Relaxed structures from a DFT study of interstitial H near the interface of Hf0.5Zr0.5O2/SiO2 on Si(001)

They can include metastable forms and reference structures, such as a clean host or a free molecule. Learned potentials proposed many of the starting structures, and made any amorphous part.

A periodic cell (H5Hf17O130Si122Zr16, charge +1), relaxed in r2SCAN:
290
Lattice="10.8885 0 0 0 10.8885 0 1.0861 -0.355 38.0228" pbc="T T T"
O 2.806 2.774 0.164
O 8.289 8.176 0.208
Si 9.4 9.352 0.2
Si 7.463 2.181 0.313
Si 3.999 3.874 0.278
Si 1.981 7.096 0.35
Si 1.58 1.736 0.409
Si 4.108 9.418 0.407
Si 7.203 6.993 0.473
Si 9.346 3.675 0.608
Si 2.831 0.075 1.613
Si 0.206 8.217 1.552
Si 8.422 0.132 1.681
Si 5.595 2.801 1.7
Si 3.007 5.509 1.73
Si 5.635 8.22 1.731
Si 8.335 5.422 1.779
Si 0.155 2.775 1.896
Si 4.251 1.379 3.012
Si 9.774 6.841 2.996
Si 1.521 9.569 2.994
Si 7.03 9.627 3.013
Si 6.934 4.127 3.119
Si 1.583 4.188 3.093
Si 4.335 6.846 3.118
Si 9.749 1.339 3.174
Si 5.625 0.041 4.407
Si 8.335 2.747 4.45
Si 2.93 2.771 4.417
Si 0.208 5.524 4.445
Si 2.904 8.222 4.397
Si 8.4 8.21 4.373
Si 0.234 -0.024 4.487
Si 5.639 5.495 4.518
Si 1.579 1.404 5.792
Si 6.975 1.393 5.787
Si 4.264 4.115 5.812
Si 9.723 4.13 5.779
Si 1.561 6.875 5.786
Si 7.042 6.87 5.796
Si 9.727 9.531 5.8
Si 4.274 9.566 5.779
Si 8.354 0.028 7.129
Si 11.086 2.764 7.147
Si 2.907 5.502 7.147
Si 2.934 0.047 7.17
Si 5.636 2.759 7.159
Si 8.381 5.487 7.17
Si 5.648 8.212 7.154
Si 11.088 8.188 7.177
Si 4.301 1.409 8.531
Si 9.707 1.391 8.49
Si 1.556 4.144 8.501
Si 6.996 4.115 8.511
Si 4.285 6.835 8.509
Si 9.733 6.838 8.547
Si 1.561 9.556 8.513
Si 7.018 9.572 8.513
Si 11.046 0.007 9.848
Si 5.682 0.052 9.881
Si 8.341 2.737 9.873
Si 2.945 2.812 9.855
Si 5.64 5.471 9.882
Si 11.09 5.472 9.9
Si 2.942 8.207 9.877
Si 8.358 8.205 9.896
Si 1.554 1.405 11.091
Si 9.68 4.11 11.214
Si 1.575 6.847 11.234
Si 6.982 6.84 11.241
Si 4.348 9.561 11.213
Si 7.016 1.385 11.301
Si 4.309 4.129 11.291
Si 9.697 9.563 11.285
Si 2.959 0.109 12.423
Si 11.055 2.68 12.459
Si 2.956 5.54 12.625
Si 8.331 5.483 12.6
Si 11.1 8.198 12.6
Si 8.319 -0.012 12.717
Si 5.67 2.753 12.681
Si 5.674 8.207 12.653
Si 1.524 4.065 13.733
Si 1.663 9.629 13.765
Si 9.778 1.345 13.949
Si 4.274 1.331 13.951
Si 9.726 6.837 13.952
Si 7.005 4.141 14.055
Si 4.246 6.943 14.064
Si 6.995 9.506 14.177
Si 2.621 2.539 15.09
Si 10.935 5.208 15.099
Si 0.552 0.202 15.193
Si 8.722 2.985 15.22
Si 3.27 8.793 15.245
Si 5.837 5.788 15.34
Si 5.088 10.423 15.267
Si 8.236 7.868 15.485
O 1.558 1.414 15.621
O 9.84 4.106 15.691
O 7.051 6.789 15.775
H 0.843 5.841 16.171
O 3.062 3.349 16.421
O 8.175 2.204 16.541
O 11.198 10.262 16.585
H 5.366 -0.027 16.665
O 5.087 5.445 16.74
O 2.479 8.658 16.7
O 8.91 8.126 16.96
Si 1.281 9.374 17.564
O 6.477 3.599 17.877
Si 7.849 2.751 18.037
Si 2.586 3.398 17.973
O 10.023 5.933 17.973
O 1.06 3.995 18.063
Si 5.303 4.679 18.145
Si 9.779 7.521 18.208
O 11.219 8.259 18.241
O 9.222 3.499 18.515
O 2.668 1.912 18.573
Si 10.5 4.522 18.645
O 3.82 4.227 18.653
O 1.979 10.273 18.707
O 7.415 1.554 19.002
O 5.932 5.607 19.309
Si 2.074 0.775 19.545
O 8.989 7.75 19.628
O 0.57 1.278 19.908
O 6.646 10.109 19.988
O 10.749 4.792 20.207
Si 7.52 0.575 20.274
O 9.12 0.279 20.419
Si 6.387 5.233 20.823
O 2.949 0.603 20.884
Si 10.378 1.041 21.063
O 7.842 4.59 21.072
Si 9.21 8.027 21.221
Hf 6.003 8.836 21.331
O 5.308 4.179 21.459
O 6.378 6.707 21.519
O 10.411 8.976 21.523
O 7.089 1.23 21.676
O 3.281 5.768 21.692
Zr 9.741 4.493 21.827
O 10.03 2.432 21.892
O 4.153 8.252 21.923
O 7.878 8.626 22.045
O 9.353 6.633 22.093
O 2.878 3.152 22.185
Si 3.914 4.375 22.223
O 1.558 7.683 22.176
O 11.008 0.291 22.358
Si 3.03 7.189 22.404
O 5.397 10.306 22.599
Hf 3.172 1.054 22.8
Zr 0.691 9.233 23.128
O 11.323 4.808 23.161
O 2.578 9.983 23.296
Zr 7.603 6.665 23.363
Hf 6.594 0.869 23.569
O 4.913 1.965 23.61
O 1.605 1.82 23.748
O 6.479 5.033 23.841
O 3.858 4.602 23.882
O 8.877 4.885 23.949
Hf 10.443 1.555 23.968
O 8.424 1.985 24.025
O 3.351 7.203 24.078
O 5.887 7.63 24.084
Hf 1.866 3.83 24.198
Zr 4.439 9.211 24.155
O 11.491 7.836 24.704
Zr 10.449 6.027 24.773
O 8.747 7.473 24.832
O 10.636 10.64 24.78
O 6.265 10.158 24.91
Hf 5.049 5.939 25.015
O 3.728 0.331 25.097
Zr 7.531 3.629 25.052
O 11.004 3.085 25.285
O 1.412 5.475 25.497
O 6.595 1.684 25.579
Zr 4.555 2.219 25.783
O 2.711 3.019 25.94
O 5.602 4.037 25.959
Hf 2.162 7.318 26.05
O 3.721 8.762 26.074
O 6.724 6.271 26.351
O 3.783 6.042 26.555
O 8.638 9.745 26.579
O 9.8 5.988 26.654
Hf 8.315 7.581 26.834
Hf 10.54 10.44 26.824
Zr 6.835 10.632 26.798
O 1.471 0.785 26.909
O 1.275 9.117 26.917
O 8.009 3.74 26.961
Zr 3.036 10.47 26.954
O 9.945 1.469 27.099
Hf 0.932 2.723 27.186
O 4.728 0.869 27.396
O 6.527 8.782 27.61
Zr 6.504 4.917 27.93
O 1.891 6.858 28.091
O 9.965 7.912 28.105
O 7.3 1.121 28.238
O 10.403 3.914 28.256
Hf 8.888 2.499 28.447
O 2.248 3.747 28.385
O 4.91 3.625 28.465
Zr 3.356 5.46 28.541
O 8.032 6.159 28.598
Hf 9.964 5.852 28.813
O 5.214 6.385 28.908
O 2.785 9.685 28.937
O 10.616 10.327 28.922
Zr 0.832 8.506 29.038
Zr 5.619 1.863 29.258
O 0.916 1.855 29.428
Hf 5.778 8.312 29.441
O 7.297 3.452 29.467
O 5.416 10.446 29.708
O 3.738 1.479 29.959
O 11.081 6.919 30.197
O 9.258 1.868 30.346
Hf 2.361 2.938 30.271
O 2.927 5.074 30.448
O 7.382 8.155 30.437
Hf 3.613 10.339 30.58
Zr 10.891 0.476 30.655
O 9.549 4.668 30.796
O 4.423 8.449 30.965
O 0.928 9.352 30.963
O 5.842 2.5 31.325
Zr 7.922 3.232 31.474
O 1.979 0.852 31.686
O 1.053 3.677 31.711
Si 10.582 4.502 32.014
Si 7.713 8.392 31.996
O 3.497 3.343 32.167
O 7.086 4.943 32.153
Hf 11.169 7.849 32.194
O 2.403 7.202 32.333
O 9.178 7.849 32.279
O 7.459 9.949 32.333
O 9.882 0.091 32.375
Zr 2.521 5.165 32.542
Si 4.838 2.581 32.604
O 7.798 1.693 32.723
O 11.226 5.806 32.706
O 6.513 7.595 32.848
O 3.229 9.825 32.77
Si 8.396 0.224 32.986
O 4.287 1.101 33.006
O 4.74 5.939 33.043
Hf 4.073 7.946 33.013
Si 2.771 0.462 33.071
O 9.776 3.59 33.131
Si 6.386 5.943 33.175
O 5.454 3.302 33.94
O 11.211 8.711 33.991
O 1.949 0.76 34.401
O 2.434 5.211 34.518
O 8.218 0.001 34.606
O 7.193 5.824 34.593
Si 10.003 3.415 34.778
O 3.426 7.636 34.894
O 11.532 2.88 35.146
O 8.844 2.432 35.279
O 9.277 7.442 35.318
O 3.507 2.519 35.44
O 9.627 4.868 35.382
Si 10.76 8.141 35.412
Si 1.97 1.944 35.515
Si 5.134 2.785 35.462
Si 8.497 6.039 35.542
Si 2.451 6.483 35.511
Si 7.839 1.196 35.617
O 6.233 1.573 35.646
O 11.837 7.013 35.84
O 10.781 9.258 36.64
O 5.441 3.806 36.712
O 1.852 1.269 36.996
O 2.877 5.923 36.991
O 8.248 0.738 37.123
O 7.877 6.015 37.051
H 5.836 9.636 37.218
H 10.927 3.801 37.324
H 8.063 3.124 37.681
O 4.093 7.939 37.973

A periodic cell (H5Hf17O130Si122Zr16, charge -1), relaxed in r2SCAN:
290
Lattice="10.8885 0 0 0 10.8885 0 1.0861 -0.355 38.0228" pbc="T T T"
O 2.842 2.757 0.126
O 8.314 8.126 0.168
Si 7.422 2.063 0.33
Si 4.032 3.871 0.301
Si 9.428 9.316 0.263
Si 1.595 1.753 0.429
Si 1.998 7.084 0.397
Si 4.108 9.414 0.427
Si 7.206 6.988 0.504
Si 9.254 3.623 0.64
Si 0.223 8.188 1.532
Si 2.835 0.08 1.625
Si 8.407 0.144 1.568
Si 5.658 2.802 1.668
Si 3.032 5.495 1.721
Si 5.647 8.23 1.747
Si 8.321 5.412 1.804
Si 0.14 2.797 1.881
Si 4.273 1.409 2.998
Si 9.779 6.835 3.001
Si 1.518 9.562 2.994
Si 7.074 9.645 2.993
Si 9.741 1.305 3.128
Si 6.913 4.139 3.144
Si 1.587 4.187 3.09
Si 4.345 6.842 3.128
Si 5.645 0.045 4.37
Si 8.342 2.732 4.406
Si 2.939 2.769 4.399
Si 0.214 5.521 4.436
Si 2.907 8.224 4.382
Si 8.398 8.221 4.354
Si 0.226 -0.007 4.464
Si 5.65 5.511 4.535
Si 1.589 1.4 5.777
Si 6.985 1.395 5.77
Si 4.265 4.117 5.81
Si 9.724 4.114 5.757
Si 1.569 6.875 5.781
Si 7.061 6.883 5.798
Si 9.734 9.535 5.789
Si 4.291 9.572 5.755
Si 2.947 0.048 7.147
Si 8.361 0.031 7.111
Si 0.206 2.759 7.126
Si 5.646 2.758 7.139
Si 2.912 5.502 7.136
Si 5.662 8.223 7.139
Si 8.392 5.482 7.152
Si 0.204 8.192 7.159
Si 4.311 1.41 8.518
Si 9.714 1.392 8.478
Si 1.558 4.144 8.49
Si 7.005 4.114 8.498
Si 4.295 6.839 8.495
Si 9.743 6.837 8.533
Si 1.572 9.559 8.497
Si 7.026 9.581 8.505
Si 11.057 0.009 9.83
Si 2.952 2.813 9.837
Si 5.69 0.057 9.871
Si 8.349 2.739 9.857
Si 5.649 5.474 9.864
Si 11.096 5.473 9.887
Si 2.95 8.209 9.859
Si 8.366 8.207 9.878
Si 1.561 1.409 11.08
Si 9.685 4.113 11.205
Si 1.584 6.849 11.223
Si 6.989 6.844 11.228
Si 4.352 9.565 11.203
Si 7.026 1.39 11.292
Si 4.316 4.132 11.276
Si 9.706 9.565 11.271
Si 2.964 0.112 12.411
Si 11.062 2.683 12.445
Si 2.964 5.541 12.613
Si 8.338 5.488 12.585
Si 5.679 8.209 12.638
Si 11.108 8.201 12.588
Si 8.329 -0.009 12.703
Si 5.676 2.757 12.667
Si 1.532 4.066 13.727
Si 1.667 9.634 13.761
Si 4.28 1.336 13.94
Si 9.785 1.351 13.943
Si 9.732 6.841 13.944
Si 7.013 4.147 14.044
Si 4.255 6.944 14.057
Si 7.002 9.51 14.165
Si 2.627 2.538 15.079
Si 10.938 5.208 15.086
Si 0.559 0.21 15.182
Si 8.728 2.995 15.207
Si 3.279 8.797 15.233
Si 5.849 5.793 15.326
Si 5.093 10.426 15.253
Si 8.238 7.873 15.47
O 1.568 1.417 15.634
O 9.846 4.11 15.704
O 7.057 6.793 15.792
H 0.84 5.838 16.168
O 3.07 3.342 16.426
O 8.177 2.221 16.543
O 11.204 10.278 16.59
H 5.364 -0.03 16.656
O 5.106 5.437 16.737
O 2.491 8.672 16.705
O 8.912 8.132 16.96
Si 1.289 9.386 17.553
O 6.475 3.591 17.922
Si 7.857 2.754 18.035
Si 2.591 3.402 17.968
O 10.027 5.945 17.994
O 1.066 3.999 18.075
Si 5.305 4.684 18.142
Si 9.785 7.537 18.2
O 11.226 8.272 18.244
O 9.224 3.506 18.531
O 2.67 1.925 18.599
Si 10.505 4.528 18.643
O 3.821 4.237 18.655
O 1.977 10.279 18.717
O 7.445 1.547 19.004
O 5.926 5.617 19.314
Si 2.071 0.779 19.55
O 8.999 7.769 19.632
O 11.453 1.279 19.922
O 6.644 10.117 20.005
O 10.752 4.789 20.214
Si 7.521 0.584 20.286
O 9.116 0.276 20.46
Si 6.384 5.24 20.824
O 2.94 0.607 20.899
Si 10.38 1.045 21.081
O 7.838 4.598 21.084
Si 9.212 8.035 21.223
Hf 6.001 8.84 21.342
O 5.304 4.189 21.466
O 6.375 6.714 21.524
O 10.408 8.983 21.549
O 7.076 1.244 21.682
O 3.275 5.777 21.699
Zr 9.743 4.499 21.828
O 10.031 2.437 21.91
O 4.148 8.261 21.923
O 9.353 6.638 22.094
O 7.878 8.629 22.052
O 2.876 3.159 22.196
Si 3.91 4.385 22.229
O 1.555 7.69 22.191
O 11.015 0.299 22.376
Si 3.028 7.199 22.412
O 5.395 10.312 22.61
Hf 3.171 1.061 22.811
Zr 0.69 9.241 23.147
O 11.322 4.811 23.171
O 2.58 9.989 23.311
Zr 7.606 6.671 23.366
Hf 6.59 0.877 23.579
O 4.911 1.972 23.622
O 1.606 1.826 23.762
O 6.478 5.042 23.84
O 3.854 4.615 23.887
Hf 10.444 1.56 23.989
O 8.422 1.985 24.033
O 8.876 4.892 23.957
O 3.353 7.215 24.084
O 5.888 7.641 24.085
Hf 1.866 3.835 24.212
Zr 4.439 9.222 24.17
O 11.491 7.842 24.719
Zr 10.448 6.032 24.785
O 8.747 7.478 24.839
O 10.635 10.643 24.795
O 6.267 10.164 24.92
Hf 5.05 5.948 25.02
O 3.731 0.336 25.111
Zr 7.527 3.635 25.055
O 11.005 3.089 25.299
O 1.414 5.481 25.505
O 6.594 1.69 25.588
Zr 4.556 2.219 25.809
O 2.713 3.023 25.95
O 5.601 4.044 25.951
Hf 2.164 7.321 26.067
O 3.722 8.767 26.088
O 6.726 6.276 26.349
O 3.784 6.047 26.557
O 8.637 9.747 26.591
O 9.806 5.997 26.662
Hf 8.316 7.583 26.848
Hf 10.539 10.441 26.848
Zr 6.831 10.635 26.815
O 1.472 0.785 26.912
O 1.276 9.119 26.933
O 8.011 3.747 26.957
Zr 3.033 10.469 26.978
O 9.944 1.471 27.107
Hf 0.933 2.722 27.21
O 4.734 0.858 27.406
O 6.523 8.785 27.617
Zr 6.505 4.916 27.932
O 1.903 6.868 28.103
O 9.961 7.916 28.12
O 7.304 1.128 28.244
O 10.403 3.922 28.259
O 4.916 3.614 28.442
O 2.25 3.749 28.391
Hf 8.889 2.505 28.462
Zr 3.355 5.459 28.556
O 8.031 6.163 28.593
Hf 9.962 5.854 28.838
O 5.216 6.38 28.905
O 10.614 10.332 28.934
O 2.781 9.7 28.958
Zr 11.716 8.508 29.067
Zr 5.623 1.869 29.279
O 0.914 1.859 29.421
O 7.3 3.466 29.466
Hf 5.764 8.309 29.453
O 5.427 10.458 29.72
O 3.735 1.488 29.951
O 11.092 6.913 30.2
O 9.267 1.883 30.346
Hf 2.354 2.941 30.288
O 2.938 5.068 30.45
O 7.365 8.112 30.436
Hf 3.627 10.353 30.603
Zr 10.886 0.482 30.681
O 9.547 4.688 30.793
O 4.416 8.456 30.963
O 0.899 9.354 30.983
O 5.82 2.544 31.315
Zr 7.916 3.254 31.495
O 1.972 0.86 31.682
O 1.039 3.687 31.705
Si 10.569 4.508 32.025
Si 7.704 8.383 31.993
O 3.474 3.34 32.175
O 7.082 4.966 32.152
Hf 11.163 7.857 32.245
O 2.397 7.205 32.337
O 9.172 7.846 32.262
O 7.457 9.95 32.266
O 9.86 0.107 32.378
Si 4.829 2.595 32.614
Zr 2.513 5.167 32.572
O 7.763 1.684 32.671
O 11.22 5.807 32.719
O 3.215 9.83 32.763
O 6.508 7.604 32.861
Si 8.359 0.222 32.98
O 4.289 1.092 32.958
O 4.734 5.948 33.034
Hf 4.061 7.947 33.043
Si 2.766 0.471 33.077
O 9.752 3.589 33.118
Si 6.38 5.949 33.195
O 5.445 3.318 33.934
O 11.183 8.707 34.018
O 1.947 0.764 34.398
O 2.461 5.214 34.523
O 8.121 -0.028 34.57
O 7.171 5.822 34.606
Si 9.986 3.376 34.788
O 3.415 7.634 34.894
O 11.537 2.885 35.115
O 8.877 2.317 35.204
O 9.272 7.403 35.305
O 3.499 2.532 35.394
O 9.571 4.819 35.378
Si 1.97 1.951 35.528
Si 5.127 2.803 35.479
Si 2.453 6.474 35.548
Si 10.743 8.122 35.457
Si 7.807 1.156 35.643
O 6.208 1.577 35.61
Si 8.473 6.017 35.579
O 11.824 6.968 35.801
O 5.424 3.829 36.704
O 10.801 9.22 36.669
O 1.868 1.276 36.994
O 2.887 5.927 37.007
O 8.187 0.608 37.104
O 7.853 6.009 37.073
H 5.826 9.63 37.23
H 10.841 3.75 37.351
H 8.033 2.909 37.465
O 4.099 7.932 37.973

A periodic cell (H5Hf17O130Si122Zr16, charge +1), relaxed in r2SCAN:
290
Lattice="10.8885 0 0 0 10.8885 0 1.0861 -0.355 38.0228" pbc="T T T"
O 2.909 2.711 0.087
O 8.346 8.123 0.192
Si 4.061 3.862 0.345
Si 9.49 9.279 0.272
Si 1.631 1.737 0.437
Si 2.028 7.059 0.384
Si 4.132 9.391 0.427
Si 7.234 6.987 0.532
Si 7.54 1.809 0.601
Si 9.207 3.593 0.62
Si 2.857 0.054 1.629
Si 0.27 8.159 1.552
Si 8.516 0.027 1.732
Si 5.706 2.788 1.689
Si 3.041 5.477 1.743
Si 8.341 5.397 1.822
Si 5.66 8.21 1.762
Si 0.137 2.782 1.859
Si 4.294 1.384 2.999
Si 9.816 6.809 3.016
Si 1.555 9.539 3.014
Si 1.583 4.168 3.096
Si 4.37 6.815 3.145
Si 7.061 9.586 3.066
Si 9.819 1.308 3.204
Si 6.959 4.118 3.186
Si 5.657 0.037 4.405
Si 2.953 2.748 4.397
Si 2.938 8.199 4.402
Si 8.43 8.178 4.387
Si 0.284 -0.041 4.509
Si 8.381 2.715 4.457
Si 0.239 5.504 4.463
Si 5.67 5.479 4.555
Si 1.63 1.382 5.808
Si 7.008 1.375 5.8
Si 4.275 4.092 5.821
Si 9.758 4.103 5.795
Si 7.083 6.849 5.823
Si 1.595 6.858 5.803
Si 9.759 9.511 5.812
Si 4.309 9.553 5.782
Si 8.386 0.008 7.132
Si 2.975 0.028 7.178
Si 0.238 2.739 7.152
Si 5.661 2.741 7.156
Si 2.934 5.482 7.154
Si 8.415 5.461 7.182
Si 0.228 8.172 7.181
Si 5.685 8.202 7.157
Si 4.338 1.391 8.541
Si 9.739 1.372 8.495
Si 1.584 4.126 8.512
Si 7.021 4.095 8.517
Si 4.317 6.82 8.512
Si 1.591 9.54 8.518
Si 7.05 9.559 8.523
Si 9.766 6.82 8.555
Si 11.077 -0.01 9.85
Si 5.715 0.036 9.887
Si 8.368 2.718 9.87
Si 2.977 2.795 9.856
Si 5.67 5.457 9.882
Si 11.118 5.454 9.904
Si 2.971 8.19 9.875
Si 8.389 8.189 9.897
Si 1.582 1.391 11.094
Si 9.703 4.096 11.215
Si 1.604 6.832 11.238
Si 7.009 6.828 11.243
Si 4.372 9.548 11.215
Si 7.047 1.371 11.307
Si 4.338 4.115 11.293
Si 9.726 9.548 11.289
Si 2.986 0.096 12.423
Si 11.078 2.666 12.452
Si 2.983 5.524 12.624
Si 8.358 5.473 12.596
Si 5.697 8.194 12.649
Si 11.128 8.184 12.601
Si 8.347 -0.027 12.718
Si 5.697 2.739 12.68
Si 1.546 4.051 13.73
Si 1.686 9.619 13.769
Si 4.299 1.32 13.953
Si 9.803 1.338 13.951
Si 9.749 6.827 13.956
Si 7.031 4.134 14.051
Si 4.269 6.931 14.064
Si 7.015 9.495 14.175
Si 2.64 2.525 15.082
Si 10.957 5.195 15.095
Si 0.575 0.196 15.187
Si 8.747 2.985 15.21
Si 3.294 8.78 15.244
Si 5.863 5.779 15.329
Si 5.108 10.409 15.268
Si 8.249 7.86 15.476
O 1.586 1.4 15.638
O 9.866 4.095 15.711
O 7.072 6.776 15.794
H 0.865 5.824 16.173
O 3.075 3.344 16.419
O 8.186 2.212 16.539
O 11.212 10.256 16.587
H 5.385 -0.046 16.669
O 5.11 5.426 16.734
O 2.499 8.649 16.709
O 8.918 8.128 16.964
Si 1.294 9.364 17.552
O 6.48 3.582 17.922
Si 7.861 2.745 18.028
Si 2.594 3.397 17.96
O 10.027 5.932 17.984
O 1.068 3.989 18.076
Si 5.305 4.671 18.137
Si 9.789 7.524 18.198
O 11.23 8.256 18.251
O 9.225 3.496 18.537
O 2.674 1.913 18.577
Si 10.506 4.518 18.633
O 3.822 4.225 18.656
O 1.979 10.263 18.714
O 7.449 1.533 18.991
O 5.922 5.606 19.313
Si 2.066 0.772 19.524
O 9.002 7.748 19.634
O 11.45 1.279 19.898
O 6.648 10.105 19.991
O 10.747 4.787 20.208
Si 7.523 0.572 20.268
O 9.116 0.265 20.461
Si 6.364 5.225 20.822
O 2.931 0.606 20.88
Si 10.384 1.041 21.061
O 7.822 4.598 21.104
Si 9.2 8.022 21.222
Hf 5.99 8.824 21.31
O 5.288 4.171 21.467
O 6.342 6.695 21.532
O 10.38 8.987 21.563
O 7.071 1.239 21.663
O 3.263 5.769 21.705
Zr 9.733 4.496 21.808
O 10.027 2.428 21.902
O 4.14 8.255 21.953
O 7.853 8.604 22.04
O 9.349 6.631 22.106
O 2.842 3.16 22.189
Si 3.893 4.371 22.224
O 1.542 7.687 22.189
O 11.04 0.305 22.356
Si 3.012 7.189 22.415
O 5.404 10.29 22.59
Hf 3.134 1.059 22.781
Zr 0.679 9.241 23.136
O 11.302 4.816 23.171
Zr 7.583 6.652 23.349
O 2.572 9.989 23.307
Hf 6.575 0.872 23.545
O 4.884 1.954 23.591
O 1.593 1.833 23.774
O 3.843 4.589 23.891
O 6.457 5.024 23.857
Hf 10.429 1.567 23.955
O 8.405 1.987 24.027
O 8.856 4.887 23.964
O 3.33 7.195 24.091
O 5.871 7.619 24.1
Zr 4.433 9.205 24.144
Hf 1.843 3.842 24.201
O 11.47 7.845 24.717
Zr 10.428 6.036 24.77
O 8.719 7.472 24.832
O 10.613 10.652 24.78
O 6.25 10.161 24.903
Hf 5.027 5.938 25.021
O 3.713 0.337 25.112
Zr 7.516 3.63 25.051
O 10.976 3.093 25.292
O 1.387 5.483 25.508
O 6.567 1.69 25.569
Zr 4.526 2.232 25.75
O 2.685 3.033 25.957
O 5.585 4.041 25.98
Hf 2.144 7.326 26.053
O 3.7 8.77 26.073
O 6.697 6.288 26.368
O 3.766 6.046 26.571
O 8.622 9.752 26.577
O 9.773 5.999 26.66
Zr 6.826 -0.243 26.776
Hf 8.293 7.589 26.826
Hf 10.527 10.449 26.82
O 1.447 0.799 26.919
O 1.257 9.13 26.921
Zr 3.019 10.483 26.945
O 7.983 3.753 26.97
O 9.922 1.478 27.103
Hf 0.909 2.738 27.181
O 4.688 0.916 27.404
O 6.494 8.809 27.605
Zr 6.477 4.939 27.934
O 1.874 6.875 28.101
O 9.947 7.923 28.104
O 7.268 1.136 28.233
O 10.373 3.925 28.279
Hf 8.856 2.513 28.426
O 2.209 3.775 28.398
O 4.877 3.665 28.498
Zr 3.34 5.48 28.555
O 8.01 6.171 28.617
Hf 9.944 5.873 28.809
O 5.197 6.417 28.928
O 2.76 9.697 28.94
O 10.591 10.338 28.928
Zr 11.697 8.515 29.043
Zr 5.578 1.874 29.227
O 0.888 1.866 29.44
Hf 5.759 8.352 29.441
O 7.266 3.466 29.478
O 5.373 10.474 29.703
O 3.712 1.507 30.002
O 11.063 6.929 30.203
O 9.224 1.88 30.344
Hf 2.322 2.963 30.271
O 7.388 8.258 30.413
O 2.925 5.078 30.467
Hf 3.573 10.347 30.585
Zr 10.87 0.484 30.657
O 9.492 4.69 30.852
O 4.415 8.483 30.984
O 0.913 9.373 30.971
O 5.826 2.48 31.329
Zr 7.942 3.215 31.445
O 1.945 0.87 31.701
O 1.019 3.71 31.71
Si 7.726 8.457 31.975
Si 10.547 4.52 32.055
O 3.464 3.357 32.203
Hf 11.164 7.881 32.224
O 2.385 7.216 32.331
O 9.18 7.894 32.252
O 9.869 0.144 32.393
O 7.022 4.797 32.389
O 7.456 9.993 32.382
Si 4.768 2.522 32.532
Zr 2.47 5.189 32.551
O 11.2 5.829 32.729
O 7.771 1.733 32.758
O 6.547 7.615 32.8
O 3.177 9.833 32.781
Si 8.395 0.27 33.031
O 4.246 1.093 33.046
Hf 4.037 7.965 33.038
Si 2.71 0.459 33.09
O 4.756 5.985 33.084
O 9.77 3.585 33.166
Si 6.394 6.019 33.226
H 6.32 3.678 33.769
O 5.442 3.271 33.957
O 11.2 8.729 34.014
O 1.904 0.778 34.416
O 2.446 5.221 34.515
O 8.244 0.069 34.651
O 7.163 5.913 34.659
Si 9.97 3.452 34.827
O 3.395 7.65 34.896
O 11.495 2.888 35.17
O 8.753 2.532 35.34
O 9.264 7.495 35.337
O 3.482 2.547 35.38
O 9.617 4.93 35.363
Si 1.931 1.953 35.542
Si 2.444 6.481 35.542
Si 10.765 8.162 35.457
O 6.191 1.555 35.633
Si 5.075 2.735 35.61
Si 8.494 6.098 35.602
Si 7.824 1.237 35.681
O 11.818 6.987 35.817
O 5.466 3.823 36.73
O 10.832 9.248 36.69
O 1.893 1.281 37.005
O 2.889 5.912 36.994
O 7.889 6.007 37.098
O 8.175 0.798 37.173
H 5.865 9.609 37.236
H 10.751 3.66 37.302
O 4.14 7.898 37.963
